Relaxed structures from a DFT study of a vacancy of Pt beside a vacancy of Se in free-standing monolayer 1T-PtSe2

They can include metastable forms and reference structures, such as a clean host or a free molecule. Learned potentials proposed many of the starting structures, and made any amorphous part.

A slab (Pt24Se49, charge -1, net moment 3 μB), relaxed in r2SCAN+rVV10:
73
Lattice="18.4222 0 0 -9.2111 15.9541 0 0 0 19" pbc="T T F"
Se 9.174 13.464 7.931
Se 5.567 1.082 8.337
Se 9.221 1.09 8.315
Se 12.871 1.093 8.317
Se 3.735 4.22 8.348
Se 7.372 4.265 8.346
Se 11.047 4.283 8.342
Se 14.638 4.303 8.304
Se 1.835 7.373 8.345
Se 5.518 7.423 8.337
Se 9.21 7.458 8.33
Se -3.685 10.623 8.316
Se 0.002 10.6 8.306
Se 3.68 10.598 8.301
Se 7.341 10.62 8.27
Se 11.069 10.671 8.298
Se -1.814 13.823 8.3
Se 1.831 13.819 8.296
Se 5.478 13.844 8.253
Se -5.462 13.87 8.254
Se -1.83 7.385 8.357
Se 12.893 7.473 8.353
Se 0.023 4.075 8.518
Se 16.674 0.989 8.566
Se 1.561 0.787 8.846
Pt 7.37 12.801 9.506
Pt -7.404 12.857 9.483
Pt -1.841 9.542 9.638
Pt 1.84 9.53 9.633
Pt 5.525 9.571 9.636
Pt 9.21 9.613 9.606
Pt 0.008 12.738 9.628
Pt 3.674 12.746 9.604
Pt -3.665 12.765 9.613
Pt -1.807 15.949 9.641
Pt 1.838 15.948 9.632
Pt 5.474 15.938 9.637
Pt 5.547 3.185 9.691
Pt 9.218 3.199 9.665
Pt 12.885 3.2 9.667
Pt 0.004 6.305 9.694
Pt 3.687 6.335 9.668
Pt 7.372 6.393 9.665
Pt 11.051 6.407 9.668
Pt 14.726 6.373 9.675
Pt -5.539 9.615 9.656
Pt -5.422 15.943 9.673
Pt 16.56 3.115 9.754
Pt 1.828 3.046 9.851
Se -7.57 15.116 10.627
Se 9.211 11.794 10.848
Se 7.402 14.92 10.79
Se -1.841 11.678 10.949
Se 1.847 11.665 10.944
Se 5.544 11.736 10.921
Se -5.568 11.808 10.929
Se 7.395 2.109 10.995
Se 11.054 2.11 10.981
Se 14.696 2.086 11.002
Se 1.861 5.238 10.994
Se -1.866 5.265 11.001
Se 5.545 5.317 11.005
Se 9.215 5.331 10.991
Se 12.88 5.331 11.002
Se -3.681 8.518 10.991
Se -0.001 8.478 10.967
Se 3.671 8.479 10.977
Se 7.383 8.546 10.954
Se 11.038 8.56 10.969
Se 3.645 14.848 10.953
Se -3.609 14.857 10.975
Se 0.017 14.861 10.958
Se 3.758 2.074 11.068

A slab (Pt24Se49, charge -1, net moment 5 μB), relaxed in r2SCAN+rVV10:
73
Lattice="18.4222 0 0 -9.2111 15.9541 0 0 0 19" pbc="T T F"
Se 12.874 1.076 8.129
Se 14.624 4.309 8.084
Se 1.829 13.819 8.143
Se 5.5 13.803 8.104
Se 9.184 13.783 8.139
Se 16.604 1.049 8.221
Se 5.531 1.079 8.218
Se 9.212 1.081 8.168
Se 3.787 4.279 8.167
Se 7.375 4.26 8.198
Se 11.037 4.273 8.17
Se -1.835 7.407 8.166
Se 1.844 7.403 8.185
Se 5.536 7.44 8.185
Se 9.212 7.458 8.186
Se 12.886 7.464 8.175
Se -3.697 10.634 8.168
Se -0.004 10.613 8.155
Se 3.681 10.606 8.157
Se 7.36 10.609 8.155
Se 11.041 10.673 8.182
Se -1.843 13.827 8.174
Se -5.518 13.868 8.21
Se 0.051 4.138 8.291
Se 1.689 0.95 8.602
Pt 7.354 12.761 9.433
Pt 5.511 15.943 9.422
Pt 16.591 3.127 9.499
Pt 5.542 3.196 9.544
Pt 9.219 3.192 9.513
Pt 12.893 3.192 9.469
Pt 0.004 6.335 9.509
Pt 3.696 6.364 9.512
Pt 7.375 6.389 9.516
Pt 11.054 6.393 9.505
Pt 14.728 6.364 9.477
Pt -1.846 9.55 9.477
Pt 1.836 9.547 9.485
Pt -5.536 9.594 9.504
Pt 5.521 9.572 9.502
Pt 9.207 9.592 9.502
Pt 0 12.747 9.48
Pt 3.673 12.749 9.458
Pt -7.403 12.835 9.499
Pt -3.679 12.762 9.504
Pt 1.846 15.947 9.472
Pt -1.821 15.951 9.508
Pt 1.857 3.138 9.643
Pt -5.467 15.95 9.596
Se 7.45 14.958 10.596
Se 11.076 2.11 10.813
Se 14.737 2.096 10.774
Se -1.852 5.247 10.786
Se 1.853 5.304 10.846
Se 9.221 5.323 10.836
Se 12.895 5.31 10.813
Se -3.683 8.496 10.81
Se -0.01 8.492 10.807
Se 3.674 8.503 10.826
Se 7.369 8.525 10.831
Se 11.05 8.528 10.829
Se -5.547 11.735 10.819
Se -1.836 11.674 10.806
Se 1.843 11.684 10.797
Se 5.517 11.724 10.798
Se 9.181 11.735 10.807
Se 0.025 14.87 10.81
Se 3.69 14.87 10.78
Se 3.728 2.127 10.916
Se 7.39 2.113 10.851
Se 5.542 5.331 10.856
Se -7.314 14.917 10.861
Se -3.606 14.857 10.868

A slab (Pt24Se49, charge -1, net moment 3 μB), relaxed in HSE06:
73
Lattice="18.4601 0 0 -9.23 15.9869 0 0 0 19" pbc="T T F"
Se 9.196 13.486 7.954
Se 9.235 1.096 8.336
Se 12.882 1.1 8.335
Se 14.656 4.316 8.323
Se -3.692 10.647 8.344
Se 0 10.622 8.332
Se 3.683 10.621 8.327
Se 7.352 10.644 8.299
Se 11.089 10.704 8.33
Se 1.829 13.85 8.318
Se -5.467 13.895 8.28
Se -1.818 13.853 8.323
Se 5.48 13.87 8.278
Se 5.585 1.086 8.356
Se 3.752 4.235 8.365
Se 7.389 4.281 8.366
Se 11.061 4.3 8.362
Se -1.836 7.4 8.384
Se 1.838 7.387 8.371
Se 5.528 7.444 8.363
Se 9.226 7.482 8.354
Se 12.913 7.496 8.377
Se 16.69 0.987 8.586
Se 0.021 4.079 8.552
Se 1.584 0.771 8.854
Pt 7.375 12.822 9.51
Pt -7.414 12.881 9.494
Pt 1.841 9.549 9.637
Pt -1.846 9.562 9.643
Pt 5.532 9.593 9.642
Pt 9.226 9.639 9.612
Pt -3.669 12.792 9.621
Pt 0.005 12.763 9.63
Pt 3.674 12.773 9.608
Pt -1.809 15.983 9.643
Pt 1.834 15.982 9.633
Pt 5.468 15.973 9.636
Pt 5.566 3.195 9.688
Pt 9.234 3.21 9.665
Pt 12.897 3.212 9.665
Pt 0.001 6.315 9.699
Pt 3.697 6.352 9.669
Pt 7.387 6.412 9.666
Pt 11.068 6.426 9.67
Pt 14.748 6.391 9.675
Pt -5.552 9.638 9.662
Pt -5.422 15.977 9.674
Pt 16.578 3.125 9.758
Pt 1.84 3.05 9.853
Se -7.565 15.161 10.615
Se 7.413 14.969 10.749
Se 9.227 11.827 10.827
Se -0.004 8.493 10.949
Se 7.397 8.567 10.937
Se -1.842 11.7 10.934
Se 1.845 11.687 10.927
Se -5.569 11.827 10.92
Se 5.542 11.76 10.908
Se 0.012 14.89 10.94
Se 3.64 14.878 10.935
Se 3.78 2.08 11.046
Se 7.413 2.115 10.975
Se 11.068 2.116 10.96
Se 14.706 2.093 10.978
Se 1.867 5.244 10.971
Se -1.879 5.282 10.981
Se 5.559 5.33 10.983
Se 9.232 5.346 10.971
Se 12.899 5.345 10.98
Se -3.693 8.538 10.973
Se 3.676 8.497 10.959
Se 11.058 8.582 10.953
Se -3.613 14.89 10.958

A slab (Pt24Se49, charge -2), relaxed in r2SCAN+rVV10:
73
Lattice="18.4222 0 0 -9.2111 15.9541 0 0 0 19" pbc="T T F"
Se 9.152 13.513 7.99
Se 16.436 1.204 8.166
Se 7.352 10.578 8.242
Se 5.522 13.827 8.234
Se 5.522 1.077 8.314
Se 9.214 1.086 8.292
Se 12.898 1.084 8.271
Se 3.715 4.23 8.292
Se 7.381 4.243 8.329
Se 11.052 4.265 8.332
Se 14.714 4.273 8.306
Se -1.843 7.413 8.317
Se 1.839 7.4 8.3
Se 5.524 7.398 8.298
Se 9.216 7.428 8.325
Se 12.892 7.455 8.338
Se -3.705 10.634 8.299
Se -0.007 10.619 8.272
Se 3.685 10.604 8.271
Se 11.054 10.662 8.301
Se -1.84 13.833 8.278
Se 1.839 13.831 8.265
Se -5.517 13.871 8.264
Se 0.04 4.164 8.381
Se 1.457 0.821 8.886
Pt 7.352 12.74 9.52
Pt 10.993 12.842 9.517
Pt 7.38 0 9.616
Pt 12.921 3.185 9.632
Pt 16.555 3.198 9.561
Pt 0.008 6.34 9.635
Pt 3.663 6.331 9.634
Pt 7.364 6.37 9.648
Pt 5.516 9.55 9.605
Pt -5.542 9.604 9.646
Pt -1.847 9.562 9.611
Pt 1.838 9.55 9.598
Pt 9.206 9.586 9.604
Pt -3.692 12.777 9.597
Pt 0.003 12.755 9.593
Pt 3.69 12.756 9.572
Pt 1.857 15.949 9.6
Pt 5.567 15.949 9.556
Pt 1.776 3.078 9.746
Pt 5.51 3.178 9.66
Pt 9.221 3.185 9.654
Pt -3.675 6.369 9.659
Pt 11.058 6.385 9.663
Pt -5.5 15.952 9.658
Se -7.612 15.086 10.668
Se 11.081 2.102 10.948
Se 14.789 2.084 10.923
Se -0.003 8.502 10.933
Se 3.657 8.482 10.943
Se 7.363 8.522 10.933
Se -1.846 11.696 10.92
Se 1.847 11.688 10.905
Se 5.52 11.703 10.906
Se -5.571 11.788 10.925
Se 9.189 11.753 10.862
Se 7.283 14.796 10.921
Se -3.651 14.876 10.947
Se 0.015 14.87 10.929
Se 3.712 14.874 10.898
Se 3.681 2.108 11.01
Se 7.377 2.109 10.966
Se -1.815 5.272 10.972
Se 1.832 5.28 10.971
Se 5.515 5.309 10.969
Se 9.214 5.315 10.984
Se 12.907 5.311 10.985
Se -3.672 8.52 10.971
Se 11.045 8.537 10.964

A slab (Pt24Se49, charge -2), relaxed in r2SCAN+rVV10:
73
Lattice="18.4222 0 0 -9.2111 15.9541 0 0 0 19" pbc="T T F"
Se 9.271 13.516 7.99
Se 1.978 1.204 8.176
Se 11.068 10.582 8.244
Se -5.524 13.832 8.238
Se 5.521 1.088 8.276
Se 9.205 1.09 8.295
Se 12.897 1.081 8.315
Se 11.038 4.247 8.331
Se 14.701 4.236 8.289
Se 3.707 4.277 8.311
Se 7.368 4.27 8.336
Se -1.84 7.403 8.301
Se 1.842 7.417 8.319
Se 9.204 7.433 8.327
Se 12.896 7.402 8.3
Se 5.529 7.46 8.341
Se -3.687 10.609 8.273
Se 0.006 10.623 8.274
Se 3.703 10.638 8.302
Se 7.367 10.666 8.304
Se -1.841 13.835 8.268
Se 1.838 13.837 8.28
Se 5.515 13.874 8.264
Se -0.041 4.166 8.384
Se 16.961 0.824 8.881
Pt -7.353 12.744 9.523
Pt 7.428 12.847 9.517
Pt 3.642 -0.001 9.562
Pt 11.04 0.004 9.618
Pt 1.866 3.202 9.564
Pt 5.499 3.189 9.637
Pt -0.009 6.344 9.637
Pt 14.756 6.335 9.634
Pt 11.056 6.374 9.65
Pt -5.517 9.554 9.607
Pt -1.84 9.554 9.6
Pt 1.846 9.566 9.613
Pt 5.54 9.609 9.65
Pt 9.214 9.59 9.607
Pt -3.692 12.76 9.575
Pt -0.005 12.758 9.595
Pt 3.691 12.781 9.599
Pt -1.859 15.952 9.603
Pt 14.708 0.002 9.658
Pt -1.776 3.081 9.749
Pt 9.199 3.189 9.657
Pt 12.91 3.182 9.661
Pt 3.674 6.373 9.662
Pt 7.362 6.389 9.667
Se 7.614 15.095 10.663
Se 3.632 2.088 10.929
Se -3.659 8.485 10.945
Se 0.001 8.505 10.935
Se 11.058 8.526 10.935
Se -5.521 11.706 10.909
Se -1.849 11.691 10.908
Se 1.844 11.701 10.923
Se 5.57 11.793 10.927
Se 9.231 11.758 10.864
Se -7.285 14.798 10.926
Se -3.712 14.877 10.902
Se -0.017 14.874 10.932
Se 3.649 14.881 10.948
Se 7.34 2.105 10.952
Se 11.043 2.113 10.968
Se 14.739 2.112 11.01
Se -1.835 5.282 10.969
Se 1.813 5.277 10.975
Se 5.513 5.315 10.989
Se 9.207 5.319 10.987
Se 12.906 5.312 10.969
Se 3.671 8.524 10.974
Se 7.376 8.542 10.968

A slab (Pt24Se49, charge -2, net moment 2 μB), relaxed in r2SCAN+rVV10:
73
Lattice="18.4222 0 0 -9.2111 15.9541 0 0 0 19" pbc="T T F"
Se 9.252 13.483 7.954
Se 5.532 1.095 8.326
Se 9.198 1.093 8.332
Se 12.863 1.085 8.347
Se 3.806 4.325 8.285
Se 14.651 4.251 8.313
Se -1.841 7.384 8.34
Se 9.21 7.442 8.349
Se 12.898 7.419 8.345
Se -3.688 10.602 8.307
Se -0.001 10.61 8.304
Se 3.695 10.628 8.323
Se 11.078 10.597 8.275
Se 7.355 10.658 8.312
Se -5.498 13.84 8.264
Se -1.838 13.827 8.298
Se 1.821 13.83 8.304
Se 5.481 13.871 8.27
Se 7.376 4.277 8.362
Se 11.04 4.258 8.363
Se 1.839 7.4 8.351
Se 5.537 7.473 8.365
Se 1.744 1.026 8.525
Se -0.026 4.113 8.463
Se 16.871 0.829 8.841
Pt -7.369 12.772 9.519
Pt 7.409 12.847 9.504
Pt -1.84 9.539 9.632
Pt -5.523 9.566 9.648
Pt 1.841 9.553 9.639
Pt 9.212 9.601 9.622
Pt -0.008 12.746 9.627
Pt -3.683 12.752 9.608
Pt 3.674 12.771 9.619
Pt -5.516 15.943 9.633
Pt -1.852 15.95 9.639
Pt 1.846 3.139 9.698
Pt 5.522 3.198 9.677
Pt 9.201 3.195 9.689
Pt 12.883 3.185 9.697
Pt -0.003 6.318 9.675
Pt 14.746 6.334 9.673
Pt 3.689 6.378 9.681
Pt 7.367 6.399 9.689
Pt 11.053 6.384 9.682
Pt 5.539 9.614 9.672
Pt 5.456 15.95 9.677
Pt 1.815 15.951 9.651
Pt 16.609 3.063 9.796
Se 7.603 15.108 10.627
Se -7.412 14.883 10.822
Se -5.538 11.734 10.936
Se -1.848 11.675 10.943
Se 1.84 11.688 10.95
Se 5.566 11.809 10.945
Se 9.215 11.778 10.86
Se 3.683 2.097 10.985
Se 7.352 2.103 10.998
Se 11.037 2.103 11.013
Se 14.701 2.094 11.046
Se -1.845 5.254 10.991
Se 1.85 5.27 10.989
Se 5.527 5.327 11.012
Se 9.207 5.325 11.013
Se 12.893 5.314 11.01
Se -3.662 8.485 10.985
Se 0.002 8.489 10.964
Se 3.671 8.524 11.002
Se 11.046 8.539 10.967
Se 7.38 8.554 10.987
Se -3.671 14.857 10.951
Se -0.022 14.865 10.962
Se 3.622 14.861 10.982

A slab (Pt24Se49, charge -2, net moment 4 μB), relaxed in r2SCAN+rVV10:
73
Lattice="18.4222 0 0 -9.2111 15.9541 0 0 0 19" pbc="T T F"
Se 14.586 4.339 7.931
Se 12.923 1.058 8.038
Se 16.567 1.161 7.956
Se 0.028 4.223 8.026
Se 3.813 4.31 8.003
Se 1.856 7.441 8.043
Se -1.862 7.45 8.027
Se -0.009 10.638 8.045
Se 1.848 13.829 8.047
Se 5.463 1.054 8.123
Se 9.211 1.074 8.082
Se 7.366 4.236 8.118
Se 11.023 4.251 8.088
Se 5.545 7.435 8.094
Se 9.2 7.443 8.128
Se 12.85 7.455 8.069
Se 3.7 10.617 8.071
Se 7.375 10.6 8.131
Se -3.725 10.652 8.096
Se -1.879 13.832 8.089
Se 5.574 13.781 8.058
Se 1.814 1.07 8.181
Se 11.009 10.67 8.157
Se -5.596 13.83 8.192
Se 9.21 13.93 8.343
Pt 14.833 0.002 9.309
Pt -1.821 3.191 9.269
Pt -0.005 6.369 9.332
Pt 1.813 3.176 9.367
Pt 5.497 3.182 9.433
Pt 9.208 3.174 9.438
Pt 12.915 3.184 9.358
Pt 3.677 6.367 9.389
Pt 7.36 6.364 9.441
Pt 11.048 6.37 9.426
Pt 14.727 6.374 9.351
Pt -1.853 9.571 9.371
Pt 1.835 9.566 9.373
Pt 5.515 9.555 9.433
Pt 12.881 9.575 9.433
Pt -3.708 12.768 9.446
Pt -0.004 12.765 9.374
Pt 3.696 12.759 9.373
Pt -1.861 15.95 9.415
Pt 1.871 15.949 9.376
Pt 9.2 9.56 9.477
Pt 7.362 12.725 9.457
Pt -5.601 15.951 9.504
Pt 11.03 12.783 9.565
Se 14.819 2.13 10.619
Se -1.83 5.268 10.629
Se 7.502 14.93 10.571
Se 11.098 2.103 10.719
Se 1.804 5.29 10.669
Se 5.499 5.311 10.748
Se 12.918 5.298 10.702
Se -3.667 8.486 10.71
Se -0.013 8.499 10.679
Se 3.642 8.49 10.727
Se -1.83 11.691 10.713
Se 1.839 11.702 10.69
Se 0.018 14.885 10.707
Se 3.751 14.894 10.672
Se 7.346 2.103 10.759
Se 3.605 2.16 10.751
Se 9.21 5.299 10.765
Se 7.342 8.486 10.776
Se 11.065 8.49 10.77
Se -5.509 11.674 10.801
Se 5.479 11.687 10.755
Se 9.174 11.673 10.831
Se -3.682 14.893 10.772
Se -7.082 14.73 11.069

A slab (Pt24Se49, charge -2), relaxed in HSE06:
73
Lattice="18.4601 0 0 -9.23 15.9869 0 0 0 19" pbc="T T F"
Se 9.294 13.526 8.012
Se 14.527 4.356 8.124
Se 5.557 1.102 8.311
Se 9.228 1.098 8.314
Se 12.92 1.081 8.315
Se 1.977 1.195 8.263
Se 11.05 4.258 8.334
Se -1.836 7.412 8.296
Se 1.856 7.425 8.345
Se 12.912 7.446 8.299
Se 9.211 7.464 8.338
Se -3.693 10.632 8.289
Se 0.015 10.641 8.284
Se 11.095 10.606 8.267
Se 3.711 10.66 8.324
Se 7.38 10.704 8.335
Se -5.525 13.869 8.279
Se -1.836 13.865 8.285
Se 1.845 13.863 8.291
Se 5.519 13.896 8.282
Se -0.019 4.14 8.439
Se 3.717 4.276 8.368
Se 7.381 4.288 8.36
Se 5.54 7.48 8.373
Se 16.99 0.777 8.896
Pt -7.354 12.768 9.533
Pt 7.44 12.878 9.522
Pt 3.684 0 9.588
Pt 11.065 0.005 9.605
Pt 14.72 0.009 9.647
Pt 1.919 3.211 9.588
Pt 12.92 3.203 9.615
Pt -0.013 6.344 9.628
Pt 11.074 6.398 9.622
Pt 14.764 6.357 9.575
Pt -5.526 9.577 9.605
Pt -1.839 9.566 9.58
Pt 1.851 9.581 9.61
Pt 9.234 9.619 9.606
Pt -3.688 12.783 9.576
Pt 0.001 12.78 9.587
Pt 3.694 12.807 9.6
Pt -1.85 15.984 9.608
Pt 5.538 3.202 9.656
Pt 9.221 3.201 9.654
Pt 3.69 6.389 9.674
Pt 7.383 6.412 9.67
Pt 5.553 9.635 9.654
Pt -1.703 3.028 9.835
Se 7.613 15.153 10.64
Se 9.252 11.79 10.843
Se 3.682 2.094 10.94
Se 7.367 2.106 10.945
Se 11.069 2.114 10.944
Se 14.751 2.134 10.95
Se -1.876 5.254 10.87
Se 12.93 5.329 10.896
Se -3.655 8.499 10.912
Se -0.004 8.512 10.897
Se 11.081 8.545 10.903
Se -5.516 11.731 10.897
Se -1.842 11.703 10.877
Se 1.845 11.72 10.898
Se 5.571 11.815 10.913
Se -7.268 14.818 10.931
Se -3.693 14.898 10.893
Se -0.007 14.901 10.903
Se 3.65 14.916 10.92
Se 1.821 5.306 10.97
Se 5.542 5.336 10.988
Se 9.235 5.338 10.955
Se 3.682 8.543 10.952
Se 7.396 8.567 10.951

A slab (Pt24Se49, charge -2, net moment 2 μB), relaxed in HSE06:
73
Lattice="18.4601 0 0 -9.23 15.9869 0 0 0 19" pbc="T T F"
Se 9.26 13.498 7.981
Se 14.475 4.388 8.179
Se -3.69 10.623 8.344
Se 0.01 10.622 8.336
Se 11.104 10.641 8.325
Se -5.481 13.87 8.297
Se -1.823 13.853 8.327
Se 1.831 13.853 8.332
Se 5.482 13.892 8.303
Se 5.583 1.105 8.364
Se 9.23 1.105 8.362
Se 12.889 1.092 8.367
Se 3.809 4.314 8.354
Se 7.398 4.299 8.402
Se 11.049 4.281 8.385
Se -1.836 7.389 8.37
Se 1.85 7.401 8.399
Se 5.548 7.491 8.413
Se 9.222 7.482 8.384
Se 12.917 7.468 8.375
Se 3.702 10.645 8.365
Se 7.37 10.696 8.358
Se 1.781 0.991 8.598
Se -0.012 4.069 8.562
Se 16.904 0.784 8.915
Pt -7.373 12.82 9.53
Pt 7.417 12.877 9.524
Pt -1.838 9.55 9.639
Pt 9.234 9.637 9.643
Pt -3.67 12.775 9.621
Pt 0.002 12.765 9.636
Pt 3.678 12.794 9.638
Pt 11.052 -0.001 9.653
Pt 14.67 0.003 9.69
Pt 5.563 3.207 9.704
Pt 9.226 3.21 9.702
Pt 12.891 3.209 9.676
Pt -0.006 6.309 9.696
Pt 3.708 6.387 9.708
Pt 7.39 6.423 9.709
Pt 11.073 6.413 9.681
Pt 14.755 6.361 9.652
Pt -5.533 9.601 9.67
Pt 1.848 9.561 9.658
Pt 5.552 9.635 9.694
Pt -5.467 15.974 9.657
Pt -1.827 15.982 9.653
Pt 1.883 3.127 9.768
Pt 16.699 3.009 9.907
Se 7.568 15.145 10.652
Se -7.41 14.968 10.772
Se -1.888 5.234 10.932
Se -1.838 11.691 10.932
Se 1.843 11.704 10.946
Se -5.536 11.785 10.939
Se 5.57 11.828 10.947
Se 9.241 11.826 10.854
Se 3.75 2.084 11.012
Se 7.387 2.099 11.004
Se 11.058 2.103 11.004
Se 14.701 2.115 11.017
Se 1.864 5.281 10.998
Se 5.556 5.339 11.019
Se 9.235 5.344 11.002
Se 12.914 5.332 10.967
Se -3.664 8.511 10.981
Se 0 8.493 10.952
Se 3.686 8.539 11
Se 7.402 8.582 10.988
Se 11.069 8.567 10.961
Se -3.636 14.877 10.953
Se -0.003 14.888 10.95
Se 3.622 14.895 10.969

A slab (Pt24Se49, charge -2), relaxed in HSE06:
73
Lattice="18.4601 0 0 -9.23 15.9869 0 0 0 19" pbc="T T F"
Se 9.262 13.492 7.974
Se 14.41 4.425 8.113
Se 12.888 1.092 8.344
Se -3.692 10.624 8.338
Se 0.01 10.619 8.325
Se 11.105 10.64 8.319
Se 7.368 10.696 8.349
Se 1.83 13.849 8.318
Se -5.479 13.877 8.308
Se -1.824 13.851 8.324
Se 5.483 13.889 8.29
Se 5.578 1.099 8.377
Se 9.225 1.104 8.351
Se 3.79 4.299 8.372
Se 7.394 4.298 8.392
Se 11.044 4.281 8.364
Se -1.836 7.387 8.354
Se 1.849 7.396 8.394
Se 5.543 7.488 8.406
Se 9.214 7.484 8.368
Se 12.912 7.478 8.358
Se 3.701 10.643 8.354
Se -0.009 4.057 8.564
Se 1.751 0.964 8.686
Se 16.903 0.784 8.913
Pt -7.374 12.816 9.528
Pt 7.416 12.875 9.516
Pt 11.053 -0.001 9.636
Pt 12.883 3.214 9.647
Pt 14.744 6.364 9.624
Pt -1.838 9.546 9.628
Pt 1.847 9.558 9.648
Pt 9.232 9.636 9.632
Pt -3.667 12.772 9.622
Pt 0.003 12.762 9.627
Pt 3.677 12.793 9.625
Pt 14.667 0.004 9.672
Pt 1.919 3.132 9.747
Pt 5.569 3.206 9.707
Pt 9.226 3.21 9.689
Pt -0.011 6.303 9.687
Pt 3.703 6.384 9.71
Pt 7.388 6.423 9.7
Pt 11.069 6.415 9.66
Pt -5.534 9.6 9.664
Pt 5.55 9.635 9.684
Pt -5.464 15.97 9.684
Pt -1.824 15.979 9.653
Pt 16.712 2.998 9.921
Se 7.558 15.141 10.648
Se 9.239 11.822 10.847
Se -7.449 14.974 10.75
Se -1.902 5.229 10.909
Se 12.909 5.332 10.94
Se -0.003 8.488 10.94
Se 11.067 8.562 10.948
Se -1.834 11.685 10.925
Se 1.845 11.701 10.935
Se -5.534 11.783 10.94
Se 5.567 11.827 10.936
Se 0.004 14.886 10.94
Se 3.764 2.091 11.026
Se 7.393 2.097 11.002
Se 11.061 2.102 10.987
Se 14.693 2.121 10.995
Se 1.859 5.287 11.001
Se 5.559 5.341 11.018
Se 9.238 5.344 10.986
Se -3.662 8.506 10.971
Se 3.686 8.54 10.992
Se 7.401 8.581 10.978
Se -3.62 14.868 10.963
Se 3.621 14.897 10.951

A slab (Pt24Se49, charge +2), relaxed in HSE06:
73
Lattice="18.4601 0 0 -9.23 15.9869 0 0 0 19" pbc="T T F"
Se 16.47 1.333 7.897
Se 5.478 13.749 8.049
Se 12.92 1.069 8.12
Se 9.254 1.067 8.24
Se 11.067 4.3 8.202
Se 14.747 4.321 8.17
Se 9.226 7.478 8.236
Se 12.919 7.536 8.25
Se 7.326 10.547 8.183
Se 3.648 10.59 8.22
Se 1.828 13.837 8.203
Se 5.563 1.08 8.35
Se 7.361 4.246 8.279
Se -1.808 7.443 8.275
Se 1.853 7.424 8.29
Se 5.51 7.391 8.258
Se -0.01 10.642 8.266
Se -3.708 10.709 8.274
Se 11.024 10.827 8.307
Se -1.848 13.866 8.289
Se -5.544 13.963 8.339
Se 0.128 4.177 8.365
Se 8.99 14.082 8.395
Se 3.615 4.161 8.472
Se 1.54 0.775 9.023
Pt 5.618 15.983 9.249
Pt 12.93 3.205 9.44
Pt 16.555 3.235 9.374
Pt 7.27 12.66 9.435
Pt 9.26 3.203 9.541
Pt -3.698 6.402 9.531
Pt 11.082 6.421 9.532
Pt 5.501 9.536 9.534
Pt 9.208 9.612 9.537
Pt 3.677 12.754 9.47
Pt 1.906 15.982 9.486
Pt 7.451 0.008 9.596
Pt 0.02 6.363 9.603
Pt 3.701 6.369 9.618
Pt 7.396 6.392 9.557
Pt -1.863 9.592 9.561
Pt 1.827 9.569 9.573
Pt -5.575 9.669 9.564
Pt -3.696 12.823 9.602
Pt 0.006 12.784 9.554
Pt 10.965 12.971 9.603
Pt 3.83 0.026 9.746
Pt 5.565 3.206 9.668
Pt 1.867 3.123 9.846
Se 7.689 14.96 10.234
Se 14.818 2.067 10.654
Se 3.831 14.917 10.704
Se 11.142 2.134 10.782
Se -1.86 5.272 10.848
Se 9.26 5.341 10.844
Se 12.919 5.312 10.811
Se -3.738 8.541 10.837
Se 7.386 8.522 10.842
Se 11.055 8.557 10.849
Se 1.859 11.721 10.843
Se 5.484 11.671 10.799
Se 9.132 11.749 10.841
Se 0.089 14.923 10.849
Se 7.457 2.151 10.895
Se 1.848 5.302 10.928
Se 5.585 5.356 10.938
Se -0.029 8.514 10.88
Se 3.678 8.502 10.875
Se -1.849 11.72 10.87
Se -5.637 11.834 10.851
Se -7.45 15.217 10.859
Se -3.564 14.921 10.958
Se 3.788 2.137 11.103

A slab (Pt24Se49, charge -1, net moment 1 μB), relaxed in HSE06:
73
Lattice="18.4601 0 0 -9.23 15.9869 0 0 0 19" pbc="T T F"
Se 9.269 13.481 7.953
Se -3.686 10.625 8.345
Se 0 10.628 8.349
Se 11.108 10.631 8.31
Se 7.368 10.697 8.342
Se -5.481 13.88 8.307
Se -1.833 13.855 8.343
Se 1.816 13.857 8.339
Se 5.467 13.896 8.284
Se 5.563 1.099 8.378
Se 9.216 1.097 8.361
Se 12.87 1.092 8.363
Se 14.717 4.234 8.37
Se 3.744 4.289 8.391
Se 7.389 4.295 8.394
Se 11.064 4.276 8.389
Se -1.839 7.393 8.38
Se 1.838 7.407 8.401
Se 12.929 7.44 8.379
Se 5.54 7.487 8.403
Se 9.228 7.47 8.377
Se 3.691 10.65 8.36
Se -0.014 4.102 8.528
Se 1.724 0.967 8.697
Se 16.866 0.794 8.837
Pt -7.378 12.81 9.517
Pt 7.416 12.882 9.496
Pt 9.231 9.633 9.626
Pt -3.677 12.774 9.63
Pt -0.006 12.768 9.65
Pt 3.672 12.797 9.632
Pt 11.04 -0.001 9.659
Pt 1.893 3.143 9.735
Pt 5.549 3.211 9.704
Pt 9.222 3.209 9.692
Pt 12.904 3.196 9.7
Pt -0.004 6.322 9.704
Pt 14.769 6.35 9.682
Pt 3.696 6.39 9.71
Pt 7.385 6.422 9.7
Pt 11.072 6.407 9.687
Pt -5.533 9.589 9.659
Pt -1.842 9.553 9.652
Pt 1.845 9.568 9.661
Pt 5.55 9.64 9.679
Pt -5.482 15.973 9.681
Pt -1.839 15.983 9.663
Pt 5.427 15.983 9.672
Pt 16.64 3.065 9.835
Se 7.576 15.174 10.602
Se -7.467 14.965 10.74
Se 9.23 11.823 10.832
Se -1.846 11.689 10.945
Se -5.547 11.758 10.925
Se 5.573 11.832 10.927
Se 3.733 2.1 11.02
Se 7.389 2.119 10.99
Se 11.052 2.118 10.991
Se 14.702 2.086 11.047
Se -1.859 5.249 10.985
Se 1.857 5.295 11.016
Se 5.551 5.347 11.015
Se 9.228 5.346 10.998
Se 12.91 5.328 10.997
Se -3.675 8.496 10.973
Se 0.001 8.495 10.963
Se 3.692 8.545 10.991
Se 7.399 8.583 10.971
Se 11.062 8.565 10.953
Se 1.845 11.707 10.95
Se -3.642 14.874 10.967
Se -0.01 14.894 10.96
Se 3.624 14.899 10.964
